Relaxed surfaces of ZnW2O6 (Pmn21)

Miller indices refer to the conventional cell with roughly a = 7.7 Å, b = 5.3 Å, c = 5.4 Å. A slab's termination, or an adsorbate's site, needn't be the most stable one. Unless it was free, the lattice is the bulk crystal's, which may come from another functional.

A (210) slab (72 O, 24 W and 12 Zn atoms), relaxed in r2SCAN+U with the first 40 atoms held:
108
Lattice="10.443 0 0 0 12.9669 0 0 0 23.6961" pbc="T T F"
O 0.963 7.463 8.91
O 6.185 7.463 8.91
O 3.574 8.242 9.206
O 8.795 8.242 9.206
O 0.963 1.39 9.474
O 6.185 1.39 9.474
O 4.55 3.715 9.71
O 9.772 3.715 9.71
W 2.558 0.306 9.836
W 7.779 0.306 9.836
W 2.558 6.785 9.83
W 7.779 6.785 9.83
Zn 2.608 3.373 9.958
Zn 7.829 3.373 9.958
O 0.386 9.772 10.02
O 5.607 9.772 10.02
O 4.352 12.211 10.011
O 9.573 12.211 10.011
O 1.741 5.174 10.414
O 6.963 5.174 10.414
O 4.352 6.291 10.786
O 9.573 6.291 10.786
O 2.997 1.693 11.181
O 8.218 1.693 11.181
Zn 5.219 8.092 11.242
Zn 10.44 8.092 11.242
O 1.741 12.221 11.189
O 6.963 12.221 11.189
W 5.168 4.68 11.37
W 10.39 4.68 11.37
W 5.168 11.159 11.365
W 10.39 11.159 11.365
O 1.94 7.75 11.49
O 7.161 7.75 11.49
O 3.574 10.075 11.726
O 8.795 10.075 11.726
O 0.963 3.223 11.994
O 6.185 3.223 11.994
O 3.574 4.002 12.291
O 8.795 4.002 12.291
O 2.79 11.436 5.462
O 8.014 11.437 5.462
O 2.177 5.914 5.72
O 7.38 5.915 5.731
Zn 2.472 7.591 6.562
Zn 7.689 7.591 6.57
O 3.918 8.844 6.741
O 9.138 8.843 6.742
O 4.204 3.589 6.753
O 9.429 3.597 6.759
W 2.732 4.632 6.896
W 7.952 4.634 6.901
W 2.87 10.636 6.945
W 8.093 10.636 6.944
O 0.261 1.137 6.981
O 5.483 1.134 6.981
O 1.433 9.247 7.046
O 6.653 9.251 7.048
O 4.594 10.854 7.804
O 9.817 10.853 7.802
O 1.605 3.601 8.059
O 6.823 3.598 8.058
W 5.186 2.421 8.161
W 10.409 2.424 8.161
O 3.206 5.854 8.186
O 8.437 5.859 8.186
Zn 0.218 12.514 8.177
Zn 5.44 12.512 8.179
W 5.189 8.987 8.309
W 10.411 8.986 8.309
O 2.103 11.931 8.313
O 7.325 11.93 8.314
O 3.525 1.44 8.683
O 8.747 1.44 8.683
O 0.914 10.023 12.517
O 6.135 10.024 12.517
W 2.578 2.478 12.891
W 7.8 2.478 12.891
O 4.713 12.502 12.887
O 9.935 12.502 12.887
O 0.604 5.61 13.012
O 5.824 5.61 13.012
W 2.576 9.041 13.038
W 7.797 9.042 13.039
Zn 2.829 11.917 13.027
Zn 8.051 11.918 13.025
O 4.216 7.865 13.139
O 9.435 7.865 13.143
O 1.984 0.612 13.397
O 7.205 0.612 13.397
O 4.043 2.215 14.151
O 9.265 2.215 14.152
O 2.871 10.327 14.22
O 8.092 10.329 14.22
W 0.26 0.828 14.257
W 5.482 0.829 14.257
W 0.121 6.831 14.3
W 5.342 6.832 14.301
O 1.599 7.867 14.443
O 6.818 7.87 14.445
O 1.306 2.621 14.46
O 6.528 2.622 14.459
Zn 5.08 3.873 14.634
Zn 10.301 3.872 14.634
O 4.776 5.549 15.471
O 9.995 5.549 15.47
O 0.181 0.029 15.74
O 5.402 0.029 15.74

A (210) slab with H2O added as an adsorbate (2 H, 73 O, 24 W and 12 Zn atoms), relaxed in r2SCAN+U with the first 34 atoms held:
111
Lattice="10.443 0 0 0 12.9669 0 0 0 23.6961" pbc="T T F"
O 2.79 11.436 5.459
O 8.014 11.437 5.459
O 2.177 5.914 5.718
O 7.38 5.915 5.729
Zn 2.472 7.591 6.559
Zn 7.689 7.591 6.567
O 3.918 8.844 6.738
O 9.138 8.843 6.739
O 4.204 3.589 6.751
O 9.429 3.597 6.756
W 2.732 4.632 6.893
W 7.952 4.634 6.898
W 2.87 10.636 6.942
W 8.093 10.636 6.941
O 0.261 1.137 6.978
O 5.483 1.134 6.978
O 1.433 9.247 7.044
O 6.653 9.251 7.046
O 4.594 10.854 7.801
O 9.817 10.853 7.8
O 1.605 3.601 8.056
O 6.823 3.598 8.055
W 5.186 2.421 8.158
W 10.409 2.424 8.158
O 3.206 5.854 8.184
O 8.437 5.859 8.183
Zn 0.218 12.514 8.174
Zn 5.44 12.512 8.176
W 5.189 8.987 8.306
W 10.411 8.986 8.306
O 2.103 11.931 8.311
O 7.325 11.93 8.311
O 3.525 1.44 8.68
O 8.747 1.44 8.681
O 0.949 7.412 8.791
O 6.209 7.434 8.807
O 3.548 8.284 9.294
O 8.82 8.265 9.326
O 1.038 1.428 9.484
O 6.242 1.401 9.492
O 4.43 3.645 9.667
O 9.635 3.662 9.664
W 2.626 0.237 9.81
W 7.824 0.26 9.801
W 2.51 6.827 9.841
Zn 2.484 3.269 9.897
Zn 7.674 3.301 9.934
W 7.767 6.806 9.873
O 0.48 9.78 9.927
O 5.573 9.705 10.009
O 9.589 12.224 10.091
O 4.42 12.256 10.107
O 1.679 5.192 10.321
O 6.9 5.199 10.351
O 4.287 6.223 10.775
O 9.538 6.228 10.892
O 1.688 12.157 10.994
O 7.034 12.093 11.101
Zn 5.192 8.015 11.227
Zn 10.236 8.112 11.243
O 3.115 1.549 11.301
O 8.273 1.619 11.262
W 10.406 4.542 11.274
W 5.128 4.591 11.312
W 0.011 11.133 11.368
W 5.195 11.14 11.436
O 7.127 7.734 11.533
O 1.775 7.801 11.485
O 1.065 3.09 11.667
O 6.284 3.157 11.714
O 9.017 9.763 11.683
O 3.559 10.149 11.771
O 3.656 3.906 12.463
O 8.95 3.917 12.521
O 6.181 9.99 12.51
O 1.018 10.154 12.619
W 2.563 2.317 12.873
W 7.76 2.377 12.887
O 9.868 12.414 12.865
O 0.806 5.354 12.963
O 5.722 5.495 12.997
O 4.183 7.815 12.99
W 2.557 8.971 12.964
Zn 7.981 11.895 12.974
O 4.702 12.393 12.992
W 7.826 8.947 13.071
O 1.913 0.402 13.369
O 7.079 0.541 13.364
O 9.404 7.785 13.375
Zn 2.889 11.762 13.403
W 0.21 6.623 14.147
O 8.104 10.328 14.141
W 0.19 0.692 14.24
O 3.886 2.047 14.25
O 9.106 1.991 14.231
O 1.139 2.519 14.239
W 5.415 0.782 14.319
O 6.355 2.61 14.294
Zn 4.883 3.907 14.347
W 5.251 6.84 14.273
O 1.69 7.693 14.309
Zn 10.071 3.773 14.388
O 6.812 7.753 14.373
O 3.013 10.06 14.362
O 9.933 5.437 15.327
O 4.604 5.513 15.358
H 3.859 8.978 15.408
O 0.214 12.889 15.742
O 5.444 0.036 15.835
O 4.37 8.204 15.766
H 3.806 7.753 16.406

A (210) slab with H2O added as an adsorbate (2 H, 73 O, 24 W and 12 Zn atoms), relaxed in r2SCAN+U with the first 34 atoms held:
111
Lattice="10.443 0 0 0 12.9669 0 0 0 23.6961" pbc="T T F"
O 2.79 11.436 5.459
O 8.014 11.437 5.459
O 2.177 5.914 5.718
O 7.38 5.915 5.729
Zn 2.472 7.591 6.559
Zn 7.689 7.591 6.567
O 3.918 8.844 6.738
O 9.138 8.843 6.739
O 4.204 3.589 6.751
O 9.429 3.597 6.756
W 2.732 4.632 6.893
W 7.952 4.634 6.898
W 2.87 10.636 6.942
W 8.093 10.636 6.941
O 0.261 1.137 6.978
O 5.483 1.134 6.978
O 1.433 9.247 7.044
O 6.653 9.251 7.046
O 4.594 10.854 7.801
O 9.817 10.853 7.8
O 1.605 3.601 8.056
O 6.823 3.598 8.055
W 5.186 2.421 8.158
W 10.409 2.424 8.158
O 3.206 5.854 8.184
O 8.437 5.859 8.183
Zn 0.218 12.514 8.174
Zn 5.44 12.512 8.176
W 5.189 8.987 8.306
W 10.411 8.986 8.306
O 2.103 11.931 8.311
O 7.325 11.93 8.311
O 3.525 1.44 8.68
O 8.747 1.44 8.681
O 0.945 7.404 8.777
O 6.207 7.436 8.807
O 3.537 8.285 9.285
O 8.815 8.264 9.326
O 1.04 1.438 9.487
O 6.243 1.412 9.497
O 4.428 3.651 9.675
O 9.636 3.661 9.666
W 2.624 0.242 9.808
W 7.827 0.256 9.804
W 2.505 6.822 9.83
Zn 2.478 3.269 9.897
Zn 7.677 3.296 9.928
W 7.769 6.802 9.872
O 0.472 9.772 9.935
O 5.545 9.693 10.028
O 4.411 12.247 10.116
O 9.59 12.23 10.085
O 1.678 5.18 10.318
O 6.891 5.195 10.344
O 4.281 6.235 10.778
O 9.53 6.223 10.881
O 1.692 12.168 10.999
O 7.022 12.092 11.093
Zn 5.2 8.01 11.224
Zn 10.235 8.117 11.241
O 3.108 1.573 11.295
O 8.26 1.628 11.263
W 10.401 4.547 11.28
W 5.118 4.595 11.311
W 0.012 11.142 11.389
O 7.135 7.735 11.531
O 1.763 7.756 11.461
W 5.187 11.145 11.455
O 1.057 3.095 11.687
O 8.993 9.795 11.682
O 6.267 3.179 11.75
O 3.552 10.173 11.863
O 3.665 3.919 12.501
O 8.941 3.919 12.528
O 6.187 9.995 12.519
O 1.018 10.206 12.638
W 2.547 2.318 12.878
W 7.756 2.371 12.895
W 2.512 8.902 12.939
O 9.844 12.433 12.865
O 0.788 5.367 12.97
O 5.688 5.589 12.971
O 4.274 7.781 13.038
Zn 7.97 11.878 12.986
O 4.683 12.407 12.982
W 7.843 8.944 13.059
O 1.883 0.431 13.344
O 9.435 7.795 13.313
Zn 2.824 11.761 13.303
O 7.072 0.529 13.361
W 0.176 0.7 14.248
O 9.091 1.992 14.243
W 0.194 6.628 14.171
O 8.097 10.305 14.16
W 5.407 0.764 14.317
O 3.875 2.034 14.253
O 1.129 2.528 14.257
O 6.358 2.592 14.301
Zn 4.869 3.86 14.343
W 5.285 6.865 14.298
O 1.668 7.704 14.329
Zn 10.061 3.779 14.386
O 6.908 7.65 14.364
O 2.922 10.203 14.477
H 3.684 10.001 15.036
O 9.907 5.44 15.336
O 4.843 5.454 15.373
O 4.484 8 15.632
O 0.213 12.887 15.743
O 5.432 12.963 15.823
H 3.961 7.623 16.345

A (210) slab with H2O added as an adsorbate (2 H, 73 O, 24 W and 12 Zn atoms), relaxed in r2SCAN+U with the first 34 atoms held:
111
Lattice="10.443 0 0 0 12.9669 0 0 0 23.6961" pbc="T T F"
O 2.79 11.436 5.459
O 8.014 11.437 5.459
O 2.177 5.914 5.718
O 7.38 5.915 5.729
Zn 2.472 7.591 6.559
Zn 7.689 7.591 6.567
O 3.918 8.844 6.738
O 9.138 8.843 6.739
O 4.204 3.589 6.751
O 9.429 3.597 6.756
W 2.732 4.632 6.893
W 7.952 4.634 6.898
W 2.87 10.636 6.942
W 8.093 10.636 6.941
O 0.261 1.137 6.978
O 5.483 1.134 6.978
O 1.433 9.247 7.044
O 6.653 9.251 7.046
O 4.594 10.854 7.801
O 9.817 10.853 7.8
O 1.605 3.601 8.056
O 6.823 3.598 8.055
W 5.186 2.421 8.158
W 10.409 2.424 8.158
O 3.206 5.854 8.184
O 8.437 5.859 8.183
Zn 0.218 12.514 8.174
Zn 5.44 12.512 8.176
W 5.189 8.987 8.306
W 10.411 8.986 8.306
O 2.103 11.931 8.311
O 7.325 11.93 8.311
O 3.525 1.44 8.68
O 8.747 1.44 8.681
O 0.945 7.405 8.778
O 6.207 7.435 8.806
O 3.537 8.284 9.285
O 8.816 8.264 9.326
O 1.039 1.436 9.486
O 6.242 1.411 9.496
O 4.43 3.65 9.675
O 9.635 3.661 9.666
W 2.623 0.244 9.807
W 7.826 0.257 9.803
W 2.504 6.822 9.831
Zn 2.478 3.272 9.899
Zn 7.676 3.299 9.931
W 7.768 6.803 9.872
O 0.473 9.774 9.935
O 5.548 9.692 10.026
O 4.412 12.248 10.113
O 9.591 12.23 10.086
O 1.677 5.18 10.318
O 6.89 5.196 10.345
O 4.28 6.234 10.777
O 9.529 6.224 10.882
O 1.696 12.168 11.003
O 7.023 12.091 11.092
Zn 5.2 8.009 11.224
Zn 10.236 8.117 11.24
O 3.105 1.576 11.292
O 8.259 1.629 11.262
W 10.399 4.547 11.28
W 5.117 4.596 11.312
W 0.012 11.142 11.387
O 7.135 7.736 11.531
O 1.761 7.758 11.46
W 5.186 11.144 11.452
O 1.056 3.095 11.684
O 6.269 3.18 11.748
O 9 9.788 11.684
O 3.552 10.167 11.853
O 3.666 3.918 12.501
O 8.942 3.918 12.53
O 6.188 9.997 12.519
O 1.022 10.216 12.643
W 2.544 2.319 12.878
W 7.753 2.369 12.896
W 2.513 8.904 12.94
O 9.841 12.435 12.863
O 0.789 5.37 12.968
O 5.687 5.591 12.971
O 4.27 7.774 13.03
Zn 7.968 11.879 12.983
O 4.675 12.407 12.975
W 7.843 8.944 13.06
O 1.878 0.435 13.343
O 9.432 7.793 13.321
Zn 2.808 11.758 13.271
O 7.066 0.529 13.358
W 0.172 0.702 14.248
O 9.083 1.992 14.247
W 0.196 6.628 14.171
O 8.098 10.307 14.158
W 5.4 0.761 14.313
O 3.868 2.032 14.254
O 1.121 2.53 14.255
O 6.349 2.589 14.299
Zn 4.864 3.859 14.342
W 5.279 6.867 14.299
O 1.672 7.706 14.329
Zn 10.054 3.779 14.388
O 6.899 7.657 14.367
O 2.933 10.206 14.468
H 3.718 10.019 15
O 9.909 5.441 15.336
O 4.828 5.454 15.368
O 4.478 8.002 15.628
O 0.21 12.888 15.743
O 5.427 12.958 15.817
H 3.861 7.663 16.282

A (210) slab with NH3 added as an adsorbate (3 H, 1 N, 72 O, 24 W and 12 Zn atoms), relaxed in r2SCAN+U with the first 34 atoms held:
112
Lattice="10.443 0 0 0 12.9669 0 0 0 23.6961" pbc="T T F"
O 2.79 11.436 5.459
O 8.014 11.437 5.459
O 2.177 5.914 5.718
O 7.38 5.915 5.729
Zn 2.472 7.591 6.559
Zn 7.689 7.591 6.567
O 3.918 8.844 6.738
O 9.138 8.843 6.739
O 4.204 3.589 6.751
O 9.429 3.597 6.756
W 2.732 4.632 6.893
W 7.952 4.634 6.898
W 2.87 10.636 6.942
W 8.093 10.636 6.941
O 0.261 1.137 6.978
O 5.483 1.134 6.978
O 1.433 9.247 7.044
O 6.653 9.251 7.046
O 4.594 10.854 7.801
O 9.817 10.853 7.8
O 1.605 3.601 8.056
O 6.823 3.598 8.055
W 5.186 2.421 8.158
W 10.409 2.424 8.158
O 3.206 5.854 8.184
O 8.437 5.859 8.183
Zn 0.218 12.514 8.174
Zn 5.44 12.512 8.176
W 5.189 8.987 8.306
W 10.411 8.986 8.306
O 2.103 11.931 8.311
O 7.325 11.93 8.311
O 3.525 1.44 8.68
O 8.747 1.44 8.681
O 0.948 7.408 8.782
O 6.206 7.43 8.794
O 3.54 8.285 9.288
O 8.814 8.272 9.323
O 1.028 1.421 9.483
O 6.24 1.403 9.493
O 4.442 3.658 9.672
O 9.629 3.661 9.664
W 2.617 0.251 9.802
W 7.826 0.258 9.803
W 2.51 6.824 9.836
Zn 2.495 3.294 9.906
Zn 7.671 3.301 9.934
W 7.762 6.809 9.864
O 0.467 9.771 9.942
O 5.565 9.692 10.016
O 4.408 12.245 10.106
O 9.602 12.238 10.083
O 1.676 5.183 10.319
O 6.894 5.205 10.35
O 4.285 6.248 10.801
O 9.527 6.23 10.874
O 1.724 12.158 11.03
O 7.022 12.085 11.087
Zn 10.247 8.117 11.236
O 3.083 1.588 11.277
O 8.262 1.618 11.266
W 5.132 4.606 11.325
W 10.388 4.553 11.277
Zn 5.185 8.022 11.258
W 5.187 11.137 11.436
W 10.442 11.144 11.385
O 7.125 7.746 11.519
O 1.774 7.754 11.469
O 1.044 3.103 11.68
O 6.275 3.168 11.72
O 8.985 9.817 11.68
O 3.565 10.123 11.817
O 3.661 3.911 12.48
O 8.933 3.914 12.525
O 6.177 9.99 12.522
O 1.021 10.21 12.633
W 2.522 2.329 12.873
W 7.738 2.36 12.893
O 4.645 12.404 12.942
O 9.831 12.431 12.871
O 0.778 5.38 12.966
O 5.72 5.545 12.997
W 2.512 8.905 12.953
W 7.841 8.938 13.048
Zn 7.959 11.87 12.992
O 4.255 7.758 13.103
Zn 2.736 11.772 13.106
O 1.847 0.466 13.333
O 7.045 0.519 13.348
O 9.452 7.806 13.285
O 3.84 2.025 14.244
W 0.196 6.641 14.171
O 8.083 10.292 14.166
W 0.151 0.717 14.252
W 5.367 0.749 14.288
O 9.055 1.997 14.258
O 1.093 2.546 14.253
O 6.314 2.579 14.279
Zn 4.839 3.862 14.317
W 5.285 6.857 14.341
O 6.929 7.629 14.324
O 1.666 7.725 14.349
Zn 10.031 3.796 14.375
O 2.933 10.271 14.42
H 3.767 10.196 14.897
O 4.632 5.455 15.317
O 9.882 5.461 15.325
O 0.197 12.905 15.749
O 5.391 12.926 15.784
N 4.83 7.972 15.905
H 5.347 8.789 16.2
H 4.157 7.7 16.608

A (210) slab with NH3 added as an adsorbate (3 H, 1 N, 72 O, 24 W and 12 Zn atoms), relaxed in r2SCAN+U with the first 34 atoms held:
112
Lattice="10.443 0 0 0 12.9669 0 0 0 23.6961" pbc="T T F"
O 2.79 11.436 5.459
O 8.014 11.437 5.459
O 2.177 5.914 5.718
O 7.38 5.915 5.729
Zn 2.472 7.591 6.559
Zn 7.689 7.591 6.567
O 3.918 8.844 6.738
O 9.138 8.843 6.739
O 4.204 3.589 6.751
O 9.429 3.597 6.756
W 2.732 4.632 6.893
W 7.952 4.634 6.898
W 2.87 10.636 6.942
W 8.093 10.636 6.941
O 0.261 1.137 6.978
O 5.483 1.134 6.978
O 1.433 9.247 7.044
O 6.653 9.251 7.046
O 4.594 10.854 7.801
O 9.817 10.853 7.8
O 1.605 3.601 8.056
O 6.823 3.598 8.055
W 5.186 2.421 8.158
W 10.409 2.424 8.158
O 3.206 5.854 8.184
O 8.437 5.859 8.183
Zn 0.218 12.514 8.174
Zn 5.44 12.512 8.176
W 5.189 8.987 8.306
W 10.411 8.986 8.306
O 2.103 11.931 8.311
O 7.325 11.93 8.311
O 3.525 1.44 8.68
O 8.747 1.44 8.681
O 0.95 7.417 8.798
O 6.205 7.429 8.803
O 3.552 8.285 9.298
O 8.814 8.271 9.321
O 1.025 1.406 9.481
O 6.245 1.397 9.49
O 4.438 3.648 9.658
O 9.629 3.662 9.664
W 2.618 0.25 9.801
W 7.829 0.258 9.8
Zn 2.494 3.306 9.907
Zn 7.668 3.305 9.934
W 2.509 6.837 9.855
W 7.762 6.818 9.872
O 0.473 9.783 9.925
O 5.607 9.709 9.993
O 9.61 12.233 10.09
O 4.42 12.254 10.095
O 1.676 5.192 10.321
O 6.9 5.207 10.35
O 4.283 6.23 10.787
O 9.535 6.241 10.894
O 1.745 12.138 11.047
O 7.042 12.086 11.09
Zn 5.175 8.029 11.248
O 3.086 1.58 11.282
O 8.281 1.607 11.267
W 5.139 4.601 11.315
W 10.391 4.554 11.272
Zn 10.265 8.121 11.257
W 0.001 11.127 11.372
W 5.208 11.134 11.411
O 7.117 7.743 11.536
O 1.782 7.787 11.495
O 1.053 3.103 11.669
O 6.284 3.149 11.691
O 9.003 9.778 11.681
O 3.596 10.081 11.72
O 3.669 3.911 12.482
O 8.939 3.915 12.519
O 6.191 10.006 12.518
O 1.013 10.122 12.587
W 2.532 2.331 12.875
W 7.744 2.36 12.882
O 4.656 12.396 12.932
O 9.862 12.407 12.875
O 0.805 5.363 12.965
O 5.745 5.493 12.981
O 4.198 7.802 13.037
W 2.593 8.981 13.011
Zn 7.977 11.883 12.986
W 7.825 8.946 13.073
Zn 2.775 11.79 13.071
O 7.051 0.52 13.341
O 1.865 0.458 13.352
O 9.417 7.796 13.37
W 0.222 6.637 14.147
O 3.851 2.031 14.244
O 9.066 1.991 14.246
O 1.1 2.542 14.249
O 8.11 10.32 14.157
W 0.161 0.711 14.252
W 5.373 0.751 14.281
O 6.325 2.583 14.268
Zn 4.861 3.879 14.317
W 5.271 6.81 14.303
O 1.715 7.695 14.349
O 2.97 10.17 14.284
Zn 10.034 3.792 14.368
O 6.817 7.77 14.394
O 9.91 5.463 15.313
O 4.666 5.463 15.377
H 4.412 9.146 15.64
O 0.2 12.907 15.755
O 5.408 12.953 15.788
N 4.407 8.159 15.896
H 3.426 7.921 16.029
H 4.877 8.056 16.788

A (210) slab (72 O, 24 W and 12 Zn atoms), relaxed in r2SCAN+U with the first 34 atoms held:
108
Lattice="10.443 0 0 0 12.9669 0 0 0 23.6961" pbc="T T F"
O 2.79 11.436 5.459
O 8.014 11.437 5.459
O 2.177 5.914 5.718
O 7.38 5.915 5.729
Zn 2.472 7.591 6.559
Zn 7.689 7.591 6.567
O 3.918 8.844 6.738
O 9.138 8.843 6.739
O 4.204 3.589 6.751
O 9.429 3.597 6.756
W 2.732 4.632 6.893
W 7.952 4.634 6.898
W 2.87 10.636 6.942
W 8.093 10.636 6.941
O 0.261 1.137 6.978
O 5.483 1.134 6.978
O 1.433 9.247 7.044
O 6.653 9.251 7.046
O 4.594 10.854 7.801
O 9.817 10.853 7.8
O 1.605 3.601 8.056
O 6.823 3.598 8.055
W 5.186 2.421 8.158
W 10.409 2.424 8.158
O 3.206 5.854 8.184
O 8.437 5.859 8.183
Zn 0.218 12.514 8.174
Zn 5.44 12.512 8.176
W 5.189 8.987 8.306
W 10.411 8.986 8.306
O 2.103 11.931 8.311
O 7.325 11.93 8.311
O 3.525 1.44 8.68
O 8.747 1.44 8.681
O 0.966 7.41 8.797
O 6.19 7.411 8.796
O 3.586 8.256 9.32
O 8.808 8.259 9.322
O 1.019 1.393 9.484
O 6.241 1.393 9.484
O 4.422 3.655 9.666
O 9.643 3.654 9.668
W 2.611 0.256 9.798
W 7.834 0.255 9.798
Zn 2.469 3.302 9.924
Zn 7.69 3.3 9.923
W 2.502 6.831 9.87
W 7.724 6.832 9.871
O 0.474 9.778 9.91
O 5.697 9.78 9.909
O 4.401 12.234 10.093
O 9.624 12.235 10.092
O 1.675 5.184 10.338
O 6.897 5.184 10.335
O 4.295 6.227 10.885
O 9.517 6.227 10.885
O 1.801 12.107 11.08
O 7.02 12.109 11.078
O 3.06 1.606 11.265
O 8.284 1.604 11.268
W 5.151 4.568 11.286
W 10.371 4.568 11.287
Zn 5.051 8.104 11.271
Zn 10.276 8.106 11.274
W -0.001 11.114 11.379
W 5.221 11.114 11.378
O 1.794 7.766 11.508
O 7.011 7.768 11.508
O 1.056 3.115 11.682
O 6.278 3.115 11.68
O 3.777 9.779 11.663
O 8.99 9.79 11.663
O 3.712 3.897 12.53
O 8.931 3.897 12.53
O 1.031 10.08 12.533
O 6.255 10.088 12.537
W 2.502 2.338 12.883
W 7.724 2.337 12.883
O 4.624 12.387 12.88
O 9.846 12.386 12.882
O 0.765 5.385 12.977
O 5.987 5.385 12.974
Zn 7.96 11.847 13.01
Zn 2.739 11.851 13.006
W 2.599 8.947 13.069
W 7.82 8.951 13.069
O 1.813 0.499 13.33
O 7.035 0.496 13.331
O 4.16 7.741 13.281
O 9.383 7.743 13.268
W 0.162 6.639 14.18
W 5.389 6.638 14.181
O 2.96 10.275 14.175
O 8.185 10.271 14.182
W 0.122 0.717 14.259
W 5.344 0.716 14.257
O 3.797 1.986 14.27
O 9.018 1.985 14.271
O 1.052 2.55 14.259
O 6.274 2.548 14.257
Zn 4.775 3.793 14.387
Zn 9.996 3.794 14.386
O 1.597 7.769 14.356
O 6.824 7.768 14.358
O 4.646 5.456 15.341
O 9.856 5.459 15.337
O 0.181 12.91 15.755
O 5.402 12.908 15.754
